Relaxed structures from a DFT study of these cases:
- an N vacancy with added F near the interface of Al2O3 on GaN(0001)
- an N vacancy near the interface of Al2O3 on GaN(0001)

They can include metastable forms and reference structures, such as a clean host or a free molecule. Learned potentials proposed many of the starting structures, and made any amorphous part.

A periodic cell (Al52FGa75H4N74O79, charge +2), relaxed in HSE06:
285
Lattice="11.4785 0 0 -0.4415 11.47 0 -0.3313 -0.3754 23.6772" pbc="T T T"
N 7.859 5.498 0.044
N 0.794 10.087 0.047
N 8.739 2.458 0.119
N 2.524 4.006 0.078
N 10.954 4.785 0.136
N 6.538 0.173 0.237
N 0.335 1.688 0.196
N 4.746 6.268 0.177
N 6.961 8.556 0.155
N 3.903 9.363 0.192
N 1.682 7.062 0.268
N 10.045 7.834 0.298
N 9.156 10.892 0.284
Ga 5.16 1.484 0.667
Ga 2.158 2.195 0.694
Ga 7.353 3.739 0.67
Ga 4.311 4.468 0.743
Ga 2.545 10.629 0.737
Ga 8.299 0.732 0.849
Ga 10.474 3.007 0.769
Ga 1.226 5.242 0.802
Ga 9.573 6.005 0.797
Ga 6.557 6.752 0.766
Ga 3.48 7.574 0.821
Ga 0.341 8.357 0.836
Ga 5.668 9.83 0.821
Ga 10.965 11.339 0.795
Ga 8.682 9.088 0.878
N 5.185 1.442 2.666
N 2.111 2.2 2.672
N 10.501 2.971 2.725
N 7.396 3.73 2.678
N 4.308 4.489 2.713
N 6.533 6.789 2.733
N 2.541 10.625 2.708
N 10.952 11.377 2.742
N 8.288 0.692 2.78
N 1.228 5.264 2.757
N 9.61 6.016 2.753
N 3.436 7.563 2.77
N 0.353 8.33 2.782
N 8.721 9.094 2.807
N 5.649 9.856 2.763
Ga 3.434 0.938 3.331
Ga 0.353 1.698 3.35
Ga 5.642 3.214 3.321
Ga 2.554 3.97 3.342
Ga 4.77 6.268 3.339
Ga 6.509 0.187 3.358
Ga 8.725 2.484 3.362
Ga 10.934 4.747 3.369
Ga 7.839 5.498 3.351
Ga 1.672 7.044 3.387
Ga 10.048 7.803 3.372
Ga 6.956 8.57 3.396
Ga 3.872 9.366 3.354
Ga 0.796 10.121 3.385
Ga 9.178 10.885 3.391
N 6.519 0.182 5.316
N 3.426 0.933 5.302
N 0.347 1.692 5.319
N 8.738 2.467 5.327
N 5.645 3.221 5.293
N 2.548 3.97 5.314
N 10.932 4.743 5.337
N 7.851 5.513 5.314
N 4.771 6.281 5.306
N 10.049 7.806 5.334
N 6.965 8.586 5.349
N 3.871 9.365 5.318
N 0.784 10.115 5.34
N 9.184 10.879 5.349
N 1.665 7.04 5.38
Ga 5.188 1.445 5.936
Ga 7.407 3.734 5.941
Ga 4.322 4.492 5.909
Ga 1.216 5.218 5.922
Ga 6.54 6.793 5.939
Ga 3.472 7.574 5.889
Ga 0.314 8.346 5.927
Ga 5.641 9.875 5.946
Ga 11.386 -0.08 5.982
Ga 8.287 0.68 5.951
Ga 2.105 2.189 5.961
Ga 10.502 2.954 5.965
Ga 9.607 6.023 5.954
Ga 8.739 9.094 5.967
Ga 2.545 10.631 5.959
N 8.293 0.666 7.913
N 5.174 1.448 7.892
N 2.096 2.196 7.935
N 10.519 2.949 7.937
N 7.415 3.739 7.9
N 4.316 4.51 7.865
N 9.611 6.026 7.919
N 6.544 6.812 7.897
N 3.451 7.575 7.889
N 0.333 8.319 7.928
N 8.767 9.086 7.931
N 5.632 9.881 7.904
N 2.529 10.623 7.921
N -0.073 -0.102 7.952
N 1.213 5.235 7.955
Ga 1.677 7.042 8.165
Ga 6.512 0.206 8.545
Ga 8.735 2.448 8.526
Ga 5.639 3.227 8.492
Ga 2.588 3.963 8.519
Ga 7.844 5.523 8.547
Ga 4.784 6.284 8.47
Ga 6.975 8.617 8.506
Ga 3.869 9.377 8.515
Ga 3.426 0.929 8.569
Ga 0.347 1.667 8.614
Ga 10.885 4.74 8.559
Ga 10.057 7.786 8.587
Ga 0.792 10.085 8.6
Ga 9.191 10.879 8.569
N 5.627 3.257 10.423
N 4.788 6.31 10.406
N 6.971 8.669 10.447
N 6.483 0.262 10.501
N 3.4 0.916 10.531
N 8.736 2.456 10.467
N 2.613 3.981 10.49
N 10.86 4.748 10.546
N 7.826 5.529 10.518
N 3.843 9.387 10.465
N 9.215 10.885 10.524
N 0.344 1.641 10.623
N 10.072 7.755 10.556
N 0.807 10.005 10.575
F 1.727 6.972 10.712
Ga 7.388 3.713 11.046
Ga 1.168 5.017 11.049
Ga 4.391 4.546 11.088
Ga 6.551 6.862 11.077
Ga 3.729 7.662 11.143
Ga 8.732 9.126 11.105
Ga 5.647 9.956 11.079
Ga 8.276 0.681 11.17
Ga 5.143 1.529 11.172
Ga 2.131 2.185 11.203
Ga 10.452 2.907 11.157
Ga 2.537 10.62 11.221
Ga -0.086 -0.172 11.295
Ga 9.526 6.022 11.305
Ga 0.128 8.449 11.442
H 8.323 0.621 12.708
O 1.107 5.04 12.849
O 6.581 7.4 12.833
O 4.75 1.966 12.935
O 7.307 3.357 12.861
O 4.783 4.789 12.914
O 3.864 7.509 12.921
O 9.09 8.939 12.92
O 5.29 9.997 12.878
O 1.839 2.473 13.019
O 10.391 3.012 13.078
O 9.042 6.135 13.148
O -0.237 10.624 13.059
O 2.538 10.806 13.088
O 0.25 7.823 13.182
Al 8.139 7.666 13.688
Al 5.604 3.304 13.755
Al 0.507 3.577 13.82
Al 8.705 2.909 13.899
Al 4.056 6.056 13.945
Al 5.309 8.407 13.852
Al 0.858 6.363 13.994
Al 4.131 10.912 13.978
Al 10.536 9.193 14.161
Al 1.122 11.099 14.318
Al 2.875 2.376 14.491
O 8.657 1.331 14.743
O -0.267 5.205 14.839
O 2.458 6.179 14.766
Al 9.349 5.741 14.945
O 6.972 8.634 14.854
O 5.544 0.492 15.003
O 4.133 3.594 14.992
O 4.262 9.437 14.997
O 5.101 6.879 15.062
O 9.653 7.644 15.105
O 3.075 0.706 15.174
O 0.417 0.762 15.152
O 6.673 2.982 15.212
O 8.969 4.031 15.178
O 0.677 9.587 15.238
O 9.427 10.266 15.223
O 1.393 3.105 15.336
Al 10.144 0.522 15.379
Al 7.033 1.177 15.595
O 7.535 5.961 15.651
Al 7.955 9.651 15.957
Al 6.51 7.332 16.147
Al 7.459 4.233 16.29
Al 4.521 0.846 16.511
Al 2.448 6.509 16.512
Al 0.649 1.991 16.637
O 7.255 11.106 16.561
Al 4.336 3.957 16.731
Al -0.135 5.112 16.658
Al 4.082 9.175 16.692
O 10.346 1.503 16.815
O 0.742 6.599 16.799
O 2.611 8.226 16.838
O 9.74 5.835 16.938
Al 0.958 9.021 16.895
Al 9.602 7.613 17.065
O 7.957 8.277 17.081
O 6.161 1.452 17.203
O 3.814 2.359 17.277
O 5.917 4.526 17.36
O 3.211 5.208 17.409
O 5.332 8.059 17.361
O 10.738 8.915 17.445
O 0.073 3.598 17.497
O 3.991 10.77 17.474
O 8.512 3.835 17.764
Al 9.547 2.463 18.026
Al 7.144 0.373 18.085
O 1.519 1.387 18.108
O 1.534 9.831 18.463
O 8.505 1.185 18.745
Al 9.058 5.357 18.708
Al 3.302 2.32 18.975
O 9.68 7.197 18.988
Al 5.067 7.685 19.081
Al 10.285 9.346 19.126
Al 1.543 -0.029 19.195
Al 5.886 4.642 19.198
O 5.912 10.804 19.261
O -0.627 11.049 19.312
Al 0.318 3.484 19.381
O 2.144 3.674 19.369
O 10.715 4.969 19.424
Al 2.925 5.323 19.387
O 4.641 6.015 19.41
O 1.657 6.644 19.429
O 3.738 8.821 19.424
O 8.688 10.131 19.374
Al 4.097 10.658 19.38
O 10.564 2.219 19.482
O 3.389 0.6 19.602
Al 9.866 0.523 19.691
O 4.807 3.275 19.666
O 7.53 5.199 19.707
Al 1.933 8.447 19.654
Al -0.213 6.67 19.824
O 6.493 8.109 19.948
Al 7.117 9.697 19.881
O 0.097 8.498 20.08
O 1.584 -0.292 21.135
O 6.732 2.102 21.349
O 0.531 3.637 21.309
O 3.04 5.147 21.305
O 3.972 10.621 21.33
O 9.322 0.642 21.417
O 5.798 4.777 21.535
O 2.029 8.64 21.472
O 3.405 2.287 21.552
Al 5.237 2.946 21.556
O 8.962 3.862 21.59
O 10.767 6.314 21.557
O 7.245 9.761 21.647
Al 3.159 0.457 21.677
Al 7.597 5.131 21.652
O 8.015 6.921 21.731
O 4.825 7.643 21.745
O 10.031 9.266 21.752
Al 0.475 9.593 21.775
Al 8.342 2.142 21.909
Al 2.233 3.646 21.857
Al 10.604 4.519 21.931
Al 6.629 8.072 21.892
Al 4.474 5.899 21.991
Al 3.655 9.001 22.011
Al 9.622 7.528 22.147
Al 8.768 10.483 22.141
H 6.245 -0.234 22.895
H -0.021 1.293 22.855
H 1.349 6.715 22.926
N 3.091 0.513 23.654
N 5.259 2.866 23.656

A periodic cell (Al52FGa75H4N74O79, charge +1, net moment 1 μB), relaxed in HSE06:
285
Lattice="11.4785 0 0 -0.4415 11.47 0 -0.3313 -0.3754 23.6772" pbc="T T T"
N 7.857 5.493 0.038
N 0.792 10.084 0.039
N 8.737 2.451 0.114
N 2.524 4 0.072
N 10.952 4.779 0.122
N 6.537 0.166 0.235
N 0.334 1.68 0.189
N 4.746 6.263 0.167
N 6.959 8.551 0.151
N 3.902 9.36 0.185
N 1.681 7.058 0.254
N 10.042 7.829 0.29
N 9.154 10.886 0.281
Ga 5.158 1.478 0.667
Ga 2.155 2.188 0.691
Ga 7.352 3.734 0.668
Ga 4.311 4.464 0.739
Ga 2.543 10.622 0.738
Ga 8.297 0.725 0.849
Ga 10.473 3.001 0.762
Ga 1.223 5.237 0.792
Ga 9.572 6 0.792
Ga 6.554 6.747 0.766
Ga 3.479 7.569 0.813
Ga 0.339 8.352 0.829
Ga 5.665 9.823 0.824
Ga 10.963 11.332 0.795
Ga 8.681 9.081 0.879
N 5.183 1.435 2.662
N 2.11 2.189 2.663
N 10.498 2.96 2.714
N 7.394 3.723 2.672
N 4.309 4.484 2.703
N 1.225 5.253 2.738
N 9.606 6.01 2.744
N 6.529 6.782 2.729
N 2.539 10.614 2.706
N 10.951 11.365 2.739
N 8.286 0.683 2.777
N 3.435 7.556 2.753
N 0.351 8.323 2.767
N 8.719 9.085 2.805
N 5.646 9.847 2.764
Ga 3.431 0.927 3.333
Ga 0.352 1.688 3.348
Ga 5.639 3.208 3.322
Ga 2.552 3.962 3.334
Ga 4.762 6.265 3.345
Ga 6.505 0.178 3.361
Ga 8.722 2.476 3.36
Ga 10.931 4.739 3.362
Ga 7.837 5.492 3.351
Ga 1.67 7.036 3.377
Ga 10.053 7.796 3.377
Ga 6.955 8.561 3.401
Ga 3.867 9.35 3.364
Ga 0.794 10.105 3.393
Ga 9.177 10.876 3.394
N 6.515 0.17 5.315
N 3.423 0.92 5.298
N 0.346 1.678 5.311
N 8.733 2.456 5.32
N 5.642 3.214 5.288
N 2.549 3.958 5.293
N 10.922 4.731 5.316
N 7.844 5.508 5.31
N 4.759 6.279 5.306
N 1.661 7.025 5.335
N 10.058 7.797 5.334
N 3.864 9.344 5.323
N 0.783 10.093 5.343
N 9.184 10.868 5.347
N 6.966 8.577 5.35
Ga 5.184 1.437 5.937
Ga 7.404 3.728 5.939
Ga 4.315 4.488 5.908
Ga 1.215 5.219 5.91
Ga 6.528 6.785 5.944
Ga 3.433 7.553 5.926
Ga 8.285 0.669 5.951
Ga 2.103 2.183 5.956
Ga 10.502 2.945 5.957
Ga 9.606 6.015 5.951
Ga 0.338 8.309 5.961
Ga 8.745 9.08 5.972
Ga 5.634 9.859 5.951
Ga 2.543 10.617 5.966
Ga 10.948 11.373 5.985
N 8.29 0.655 7.909
N 5.172 1.444 7.89
N 2.097 2.179 7.925
N 10.509 2.928 7.924
N 7.412 3.734 7.895
N 4.312 4.507 7.862
N 1.195 5.176 7.871
N 9.606 6.02 7.912
N 6.536 6.806 7.898
N 3.417 7.555 7.899
N 0.35 8.288 7.936
N 8.77 9.075 7.934
N 5.628 9.87 7.906
N 2.53 10.613 7.925
N -0.07 -0.116 7.951
Ga 1.652 6.959 8.438
Ga 6.508 0.197 8.54
Ga 8.73 2.44 8.522
Ga 5.633 3.229 8.489
Ga 2.574 3.957 8.505
Ga 10.887 4.724 8.535
Ga 7.843 5.521 8.545
Ga 4.765 6.291 8.479
Ga 6.977 8.609 8.508
Ga 3.859 9.352 8.521
Ga 3.423 0.92 8.571
Ga 0.347 1.657 8.608
Ga 10.075 7.778 8.593
Ga 0.793 10.059 8.605
Ga 9.193 10.87 8.569
N 5.627 3.271 10.418
N 4.788 6.33 10.419
N 6.984 8.672 10.449
N 6.49 0.273 10.493
N 3.397 0.935 10.532
N 8.735 2.46 10.461
N 2.607 3.99 10.48
N 10.847 4.74 10.519
N 7.827 5.535 10.516
N 3.866 9.416 10.473
N 9.219 10.89 10.524
N 0.345 1.649 10.617
N 10.089 7.761 10.568
N 0.807 10.026 10.585
Ga 1.18 5.148 10.945
Ga 7.39 3.719 11.041
Ga 10.459 2.922 11.139
Ga 4.379 4.561 11.076
Ga 6.555 6.867 11.083
Ga 8.75 9.127 11.106
Ga 5.662 9.965 11.067
Ga 8.283 0.688 11.163
Ga 5.146 1.54 11.16
Ga 2.124 2.218 11.197
Ga 3.731 7.693 11.173
Ga 2.541 10.637 11.22
Ga -0.078 -0.161 11.293
Ga 9.537 6.018 11.289
F 1.813 7.26 11.287
Ga 0.17 8.442 11.456
H 8.327 0.637 12.701
O 1.052 5.065 12.783
O 6.628 7.395 12.844
O 4.779 1.966 12.924
O 7.311 3.373 12.861
O 4.779 4.794 12.912
O 3.969 7.542 12.947
O 9.093 8.973 12.929
O 5.351 10.004 12.879
O 1.84 2.498 13.022
O 10.385 3.015 13.066
O 9.063 6.139 13.145
O -0.224 10.671 13.072
O 2.568 10.824 13.101
O 0.183 7.88 13.252
Al 5.602 3.312 13.744
Al 8.179 7.677 13.69
Al 0.498 3.611 13.781
Al 8.711 2.912 13.885
Al 4.075 6.075 13.942
Al 0.842 6.38 13.945
Al 5.361 8.403 13.852
Al 4.177 10.888 13.949
Al 10.556 9.22 14.15
Al 1.135 11.143 14.326
Al 2.842 2.414 14.512
O 8.644 1.336 14.742
O 2.45 6.2 14.726
O -0.272 5.223 14.82
Al 9.35 5.738 14.94
O 6.987 8.627 14.867
O 5.519 0.499 15.001
O 4.124 3.604 14.993
O 4.299 9.435 14.994
O 0.404 0.799 15.146
O 5.113 6.858 15.095
O 9.627 7.644 15.117
O 3.03 0.758 15.209
O 6.658 2.988 15.215
O 8.97 4.025 15.176
O 9.438 10.272 15.236
O 1.359 3.151 15.333
O 0.694 9.643 15.257
Al 10.137 0.532 15.371
Al 7.016 1.182 15.588
O 7.546 5.954 15.677
Al 7.966 9.65 15.964
Al 6.521 7.327 16.159
Al 7.46 4.229 16.291
Al 4.493 0.854 16.501
Al 2.45 6.512 16.48
Al 0.634 1.996 16.628
Al -0.124 5.093 16.632
O 7.244 11.103 16.551
Al 4.342 3.967 16.728
Al 4.089 9.174 16.682
O 10.332 1.491 16.821
O 0.758 6.564 16.815
O 2.609 8.231 16.823
O 9.756 5.826 16.945
Al 0.971 9.057 16.896
Al 9.609 7.605 17.053
O 7.966 8.283 17.1
O 6.147 1.448 17.198
O 3.811 2.375 17.284
O 5.92 4.522 17.369
O 3.219 5.223 17.397
O 5.338 8.068 17.368
O 10.755 8.901 17.443
O 0.048 3.589 17.502
O 3.978 10.77 17.465
O 8.51 3.83 17.766
Al 9.544 2.459 18.028
Al 7.135 0.37 18.075
O 1.503 1.391 18.104
O 1.541 9.84 18.47
O 8.495 1.18 18.745
Al 9.064 5.353 18.702
Al 3.311 2.328 18.981
O 9.686 7.197 18.991
Al 5.065 7.685 19.08
Al 10.28 9.333 19.121
Al 1.535 -0.021 19.194
Al 5.889 4.641 19.203
O 5.905 10.798 19.252
O -0.632 11.039 19.308
Al 0.316 3.474 19.376
O 2.143 3.679 19.356
O 10.71 4.959 19.444
Al 2.921 5.328 19.373
O 4.64 6.014 19.411
O 1.657 6.646 19.437
O 3.735 8.818 19.422
O 8.684 10.125 19.369
Al 4.087 10.657 19.367
O 10.557 2.21 19.486
O 3.385 0.604 19.595
Al 9.859 0.513 19.684
O 4.812 3.272 19.671
O 7.534 5.2 19.705
Al 1.93 8.448 19.654
Al -0.21 6.666 19.822
O 6.491 8.105 19.948
Al 7.112 9.694 19.874
O 0.098 8.499 20.08
O 1.578 -0.288 21.132
O 6.731 2.096 21.346
O 0.534 3.626 21.304
O 3.04 5.143 21.298
O 3.968 10.621 21.321
O 9.318 0.635 21.412
O 3.403 2.284 21.544
O 5.8 4.775 21.527
O 2.029 8.645 21.47
Al 5.239 2.942 21.558
O 8.959 3.856 21.585
O 10.77 6.314 21.556
O 7.24 9.76 21.642
Al 3.156 0.455 21.675
Al 7.598 5.129 21.651
O 8.014 6.92 21.728
O 4.822 7.642 21.739
O 10.026 9.263 21.746
Al 0.472 9.593 21.77
Al 8.341 2.136 21.906
Al 2.234 3.644 21.855
Al 10.604 4.514 21.915
Al 6.627 8.07 21.891
Al 4.474 5.896 21.982
Al 3.655 9.002 22.007
Al 9.621 7.526 22.143
Al 8.764 10.479 22.14
H -0.022 1.282 22.848
H 6.244 -0.242 22.893
H 1.347 6.711 22.913
N 3.09 0.507 23.649
N 5.258 2.86 23.649

A periodic cell (Al52FGa75H4N74O79, charge +1, net moment 1 μB), relaxed in HSE06:
285
Lattice="11.4785 0 0 -0.4415 11.47 0 -0.3313 -0.3754 23.6772" pbc="T T T"
N 7.857 5.493 0.041
N 0.794 10.083 0.044
N 8.737 2.453 0.118
N 2.524 4.002 0.069
N 10.952 4.78 0.127
N 6.535 0.168 0.236
N 0.333 1.684 0.192
N 4.746 6.263 0.175
N 6.959 8.552 0.154
N 3.902 9.358 0.187
N 1.68 7.058 0.261
N 10.042 7.83 0.298
N 9.154 10.89 0.282
Ga 5.156 1.48 0.668
Ga 2.155 2.192 0.69
Ga 7.35 3.735 0.671
Ga 4.309 4.463 0.741
Ga 2.545 10.624 0.737
Ga 8.295 0.726 0.849
Ga 10.472 3.003 0.768
Ga 1.224 5.236 0.796
Ga 9.571 5.999 0.795
Ga 6.554 6.748 0.769
Ga 3.477 7.569 0.819
Ga 0.339 8.353 0.835
Ga 5.664 9.825 0.824
Ga 10.963 11.335 0.795
Ga 8.68 9.086 0.879
N 5.178 1.438 2.663
N 2.105 2.194 2.666
N 10.492 2.964 2.72
N 7.388 3.725 2.676
N 4.302 4.484 2.708
N 1.22 5.256 2.746
N 9.6 6.01 2.748
N 6.525 6.784 2.732
N 2.535 10.618 2.704
N 10.945 11.371 2.738
N 8.28 0.686 2.778
N 3.429 7.558 2.761
N 0.345 8.325 2.775
N 8.712 9.089 2.804
N 5.641 9.85 2.762
Ga 3.426 0.931 3.333
Ga 0.346 1.692 3.349
Ga 5.633 3.21 3.326
Ga 2.547 3.964 3.342
Ga 4.759 6.265 3.344
Ga 6.5 0.181 3.362
Ga 8.715 2.479 3.364
Ga 10.926 4.742 3.368
Ga 7.83 5.493 3.356
Ga 1.665 7.037 3.386
Ga 10.041 7.798 3.373
Ga 6.947 8.564 3.401
Ga 3.863 9.356 3.361
Ga 0.789 10.113 3.387
Ga 9.17 10.88 3.393
N 6.505 0.175 5.316
N 3.415 0.924 5.299
N 0.335 1.685 5.312
N 8.722 2.46 5.325
N 5.632 3.217 5.293
N 2.538 3.963 5.306
N 10.915 4.735 5.326
N 7.834 5.509 5.315
N 4.754 6.279 5.305
N 10.036 7.799 5.328
N 6.952 8.58 5.349
N 3.858 9.352 5.318
N 0.773 10.107 5.334
N 9.171 10.872 5.346
N 1.65 7.031 5.357
Ga 5.176 1.441 5.941
Ga 7.392 3.73 5.949
Ga 4.309 4.492 5.917
Ga 1.202 5.215 5.923
Ga 3.443 7.564 5.912
Ga 0.307 8.333 5.932
Ga 11.374 -0.09 5.982
Ga 8.274 0.671 5.956
Ga 2.094 2.183 5.96
Ga 10.489 2.946 5.962
Ga 9.593 6.017 5.957
Ga 6.52 6.788 5.951
Ga 8.726 9.086 5.971
Ga 5.625 9.866 5.955
Ga 2.535 10.62 5.963
N -0.09 -0.11 7.945
N 8.276 0.656 7.914
N 5.159 1.446 7.893
N 2.082 2.183 7.928
N 10.497 2.933 7.927
N 7.396 3.735 7.905
N 4.301 4.513 7.869
N 1.188 5.21 7.911
N 9.59 6.017 7.918
N 6.52 6.81 7.903
N 3.415 7.565 7.892
N 0.31 8.315 7.905
N 8.748 9.081 7.929
N 5.615 9.874 7.906
N 2.519 10.613 7.918
Ga 1.637 7.021 8.248
Ga 8.715 2.439 8.531
Ga 5.618 3.228 8.504
Ga 2.567 3.959 8.507
Ga 4.755 6.295 8.506
Ga 6.96 8.614 8.521
Ga 3.853 9.361 8.543
Ga 6.494 0.199 8.555
Ga 3.412 0.916 8.571
Ga 0.329 1.656 8.611
Ga 10.866 4.723 8.553
Ga 7.822 5.523 8.56
Ga 10.041 7.782 8.589
Ga 0.778 10.075 8.593
Ga 9.177 10.871 8.577
F 1.208 6.815 10.265
N 5.601 3.262 10.435
N 4.766 6.342 10.433
N 6.469 0.27 10.507
N 3.386 0.909 10.53
N 8.708 2.442 10.468
N 2.595 3.97 10.475
N 10.81 4.695 10.537
N 7.799 5.532 10.528
N 6.969 8.675 10.457
N 3.87 9.405 10.477
N 9.206 10.882 10.53
N 0.326 1.627 10.613
N 10.044 7.756 10.554
N 0.797 10.004 10.566
Ga 7.37 3.713 11.046
Ga 1.126 4.991 11.014
Ga 4.367 4.577 11.086
Ga 6.513 6.879 11.097
Ga 8.736 9.118 11.113
Ga 5.636 9.951 11.081
Ga 8.26 0.672 11.175
Ga 5.119 1.531 11.176
Ga 2.113 2.178 11.178
Ga 10.427 2.882 11.154
Ga 3.548 7.655 11.198
Ga 2.539 10.598 11.217
Ga 9.512 6.012 11.29
Ga -0.528 11.278 11.299
Ga 0.2 8.366 11.367
H 8.321 0.623 12.714
O 1.086 5.025 12.819
O 7.308 3.344 12.863
O 4.799 4.795 12.921
O 6.646 7.402 12.856
O 9.113 8.96 12.932
O 5.358 10.042 12.895
O 4.713 1.981 12.952
O 1.841 2.455 12.997
O 4.023 7.568 12.958
O 10.398 2.994 13.085
O -0.22 10.667 13.082
O 2.565 10.8 13.091
O 9.079 6.128 13.154
O 0.244 7.823 13.163
Al 8.195 7.667 13.697
Al 5.613 3.31 13.758
Al 0.528 3.561 13.803
Al 8.714 2.908 13.902
Al 4.119 6.102 13.932
Al 0.883 6.365 13.948
Al 5.383 8.443 13.85
Al 4.162 10.918 13.974
Al 10.572 9.21 14.133
Al 1.151 11.093 14.327
Al 2.926 2.359 14.433
O 2.492 6.19 14.715
O 8.681 1.331 14.755
O -0.228 5.22 14.844
Al 9.388 5.736 14.945
O 7.008 8.635 14.871
O 5.565 0.514 15.001
O 4.161 3.572 14.997
O 4.326 9.459 15.009
O 5.127 6.859 15.126
O 9.66 7.641 15.11
O 3.104 0.703 15.172
O 0.46 0.752 15.192
O 6.7 2.987 15.213
O 8.987 4.035 15.177
O 0.703 9.563 15.23
O 9.462 10.276 15.236
O 1.434 3.099 15.307
Al 10.184 0.533 15.382
Al 7.056 1.183 15.597
O 7.576 5.968 15.698
Al 7.989 9.659 15.959
Al 6.538 7.339 16.166
Al 7.475 4.239 16.29
Al 4.536 0.857 16.504
Al 2.516 6.529 16.457
Al 0.693 2.018 16.629
O 7.266 11.103 16.563
Al 4.344 3.955 16.725
Al -0.066 5.158 16.652
Al 4.129 9.195 16.693
O 10.375 1.558 16.798
O 0.797 6.677 16.755
O 2.675 8.232 16.827
Al 0.975 8.934 16.871
O 9.798 5.837 16.952
Al 9.609 7.61 17.056
O 7.981 8.296 17.101
O 6.182 1.459 17.205
O 3.83 2.361 17.287
O 5.925 4.516 17.364
O 3.212 5.212 17.391
O 5.372 8.086 17.385
O 10.752 8.899 17.443
O 0.166 3.649 17.494
O 4.016 10.784 17.484
O 8.529 3.843 17.765
Al 9.538 2.457 18.023
Al 7.149 0.365 18.082
O 1.54 1.402 18.121
O 1.539 9.805 18.449
O 8.518 1.172 18.738
Al 9.076 5.358 18.71
Al 3.308 2.313 18.977
O 9.684 7.189 18.999
Al 5.077 7.686 19.087
Al 10.303 9.349 19.112
Al 1.561 -0.043 19.174
Al 5.893 4.636 19.195
O 5.929 10.799 19.269
O -0.613 11.054 19.289
Al 0.337 3.488 19.367
O 2.165 3.678 19.383
O 10.721 4.963 19.445
Al 2.929 5.33 19.376
O 4.646 6.013 19.4
O 1.652 6.644 19.424
O 3.748 8.821 19.437
O 8.707 10.129 19.386
Al 4.113 10.656 19.384
O 10.573 2.227 19.462
O 3.399 0.59 19.604
Al 9.884 0.525 19.688
O 4.821 3.266 19.672
O 7.538 5.195 19.706
Al 1.938 8.447 19.652
Al -0.213 6.671 19.836
Al 7.134 9.687 19.879
O 6.503 8.102 19.957
O 0.099 8.501 20.087
O 1.589 -0.304 21.126
O 6.737 2.094 21.348
O 0.536 3.627 21.304
O 3.043 5.153 21.302
O 3.98 10.618 21.334
O 9.336 0.644 21.413
O 3.409 2.28 21.547
O 5.802 4.776 21.533
O 2.034 8.632 21.471
Al 5.242 2.941 21.554
O 8.964 3.856 21.587
O 10.773 6.314 21.566
O 7.253 9.758 21.647
Al 3.16 0.45 21.674
Al 7.6 5.128 21.651
O 8.019 6.917 21.734
O 4.829 7.638 21.743
Al 2.24 3.645 21.845
O 10.035 9.264 21.759
Al 0.479 9.585 21.774
Al 8.345 2.138 21.911
Al 10.609 4.513 21.919
Al 6.633 8.07 21.895
Al 4.478 5.895 21.993
Al 3.659 8.996 22.007
Al 8.774 10.483 22.139
Al 9.624 7.528 22.15
H 6.24 -0.24 22.894
H -0.025 1.289 22.85
H 1.347 6.712 22.92
N 3.089 0.508 23.65
N 5.258 2.861 23.652
